Relaxed structures: La2YScO6

In La2YScO6, every La atom was replaced by Al, In or Lu. Each began in the structure of La2YScO6, and the atoms and the lattice relaxed within its symmetry.

La2YScO6 (P1), relaxed in PBEsol (our DFT code):
20
Lattice="4.8702 2.8 3.7323 -4.8646 2.8125 3.7158 0.0136 -5.6454 3.7485" pbc="T T T"
O -1.171 -1.433 4.577
O 1.828 -0.283 4.611
O -0.623 1.734 4.573
O -4.183 1.21 4.936
O 3.147 3.02 4.903
O 1.021 -4.377 5.056
Y -3.362 -0.913 5.145
La 2.489 -2.508 5.234
Y 0.898 3.352 5.165
Sc 0.001 -0.002 5.663
La -0.928 -3.388 6.049
O -3.244 -3.06 6.043
La 3.394 0.918 6.038
La -2.447 2.431 6.047
O 4.36 -1.274 6.145
O -0.94 4.269 6.111
O -1.926 0.178 6.643
O 1.132 1.549 6.711
O 0.693 -1.723 6.768
Sc 0.065 -0.045 11.147

La2YScO6 (P1), relaxed in vdW-DF3-opt1 (Quantum ESPRESSO):
20
Lattice="4.8845 2.8075 3.7346 -4.8788 2.8227 3.7161 0.016 -5.6615 3.7485" pbc="T T T"
O -1.167 -1.431 4.574
O 1.829 -0.279 4.611
O -0.624 1.733 4.57
O -4.192 1.213 4.928
O 3.153 3.031 4.892
O 1.027 -4.391 5.054
Y -3.371 -0.915 5.148
La 2.498 -2.515 5.246
Y 0.899 3.361 5.171
Sc 0.001 0 5.667
La -0.928 -3.395 6.044
O -3.251 -3.067 6.042
La 3.405 0.923 6.034
La -2.452 2.437 6.047
O -0.94 4.28 6.118
O 4.377 -1.274 6.155
O -1.928 0.169 6.649
O 1.126 1.556 6.718
O 0.698 -1.718 6.776
Sc 0.07 -0.044 11.149

YIn2ScO6 (P1), relaxed in vdW-DF3-opt1 (Quantum ESPRESSO):
20
Lattice="4.6038 2.6595 3.5854 -4.621 2.6618 3.6059 -0.0066 -5.3062 3.5846" pbc="T T T"
Sc 4.569 2.66 3.602
O -1.067 -1.523 4.325
O 1.827 -0.144 4.287
O -0.815 1.647 4.31
O 0.983 -3.974 4.863
In 2.317 -2.294 4.924
Y -3.182 -0.848 4.976
O -4.013 1.204 4.97
O 3.03 2.875 4.974
Y 0.833 3.172 4.954
Sc -0.001 -0.01 5.37
In -0.85 -3.191 5.814
O 3.934 -1.162 5.846
In 3.186 0.854 5.819
In -2.369 2.366 5.816
O -3.031 -2.869 5.923
O -1.03 4.048 5.887
O 0.751 -1.682 6.403
O 1.084 1.438 6.424
O -1.777 0.237 6.47

YIn2ScO6 (P1), relaxed in r2SCAN (our DFT code):
20
Lattice="4.6121 2.6645 3.5976 -4.6258 2.6679 3.6128 -0.0039 -5.3104 3.589" pbc="T T T"
Sc 4.58 2.667 3.618
O -1.069 -1.525 4.329
O 1.836 -0.149 4.297
O -0.816 1.659 4.318
O 0.988 -3.98 4.88
In 2.324 -2.297 4.935
Y -3.186 -0.843 4.983
O -4.021 1.214 4.989
O 3.042 2.883 4.996
Y 0.839 3.183 4.963
Sc 0.002 -0.007 5.375
In -0.847 -3.19 5.823
In 3.191 0.855 5.834
In -2.368 2.373 5.83
O -3.026 -2.867 5.934
O 3.935 -1.162 5.862
O -1.031 4.061 5.902
O 0.751 -1.688 6.407
O 1.099 1.436 6.434
O -1.777 0.249 6.486

YLu2ScO6 (P1), relaxed in r2SCAN (our DFT code):
20
Lattice="4.666 2.6954 3.6193 -4.6645 2.6954 3.6174 0.0008 -5.3746 3.6062" pbc="T T T"
Sc -0.011 0.004 0.012
O 1.852 -0.199 4.349
O -1.095 -1.502 4.352
O -0.762 1.703 4.357
O 1.004 -4.084 4.923
Lu 2.367 -2.345 4.981
Y -3.223 -0.858 4.998
O -4.069 1.212 4.967
O 3.08 2.924 4.977
Y 0.863 3.235 4.991
Sc 0.005 0.002 5.402
Lu -0.851 -3.224 5.84
Lu -2.373 2.378 5.847
O -3.041 -2.907 5.937
O 4.024 -1.182 5.913
Lu 3.228 0.87 5.853
O -1.021 4.12 5.921
O 0.741 -1.702 6.437
O -1.815 0.245 6.488
O 1.119 1.463 6.461

YIn2ScO6 (P1), held on the lattice of La2YScO6, relaxed in PBEsol (our DFT code):
20
Lattice="4.8704 2.8001 3.7321 -4.8647 2.8125 3.7156 0.0136 -5.6455 3.7483" pbc="T T T"
Sc 4.823 2.789 3.756
O -1.174 -1.564 4.519
O 1.924 -0.31 4.484
O -0.741 1.773 4.505
O 1.094 -4.261 5.113
In 2.467 -2.46 5.115
O -4.258 1.251 5.12
Y 0.919 3.357 5.138
Y -3.339 -0.935 5.155
O 3.235 3.093 5.154
Sc 0.015 -0.035 5.581
In -2.474 2.497 6.049
In -0.856 -3.416 6.083
O -3.225 -3.035 6.114
O 4.167 -1.292 6.081
In 3.413 0.859 6.089
O -1.028 4.261 6.113
O -1.875 0.284 6.647
O 1.261 1.458 6.62
O 0.703 -1.827 6.656

YIn2ScO6 (P1), held on the lattice of La2YScO6, relaxed in r2SCAN (our DFT code):
20
Lattice="4.9054 2.8201 3.7578 -4.8995 2.833 3.7407 0.0141 -5.6846 3.7727" pbc="T T T"
Sc 4.835 2.799 3.777
O 1.867 -0.35 4.466
O -0.725 1.782 4.519
O -1.174 -1.595 4.575
O 1.112 -4.285 5.137
In 2.462 -2.454 5.126
Y -3.354 -0.95 5.207
O -4.317 1.267 5.177
O 3.274 3.159 5.202
Y 0.938 3.394 5.172
Sc 0.038 -0.034 5.597
In -0.818 -3.447 6.125
O 4.153 -1.291 6.11
In -2.503 2.525 6.09
O -3.281 -3.043 6.16
In 3.468 0.869 6.181
O -1.042 4.265 6.174
O 0.724 -1.846 6.695
O -1.89 0.302 6.687
O 1.328 1.451 6.658
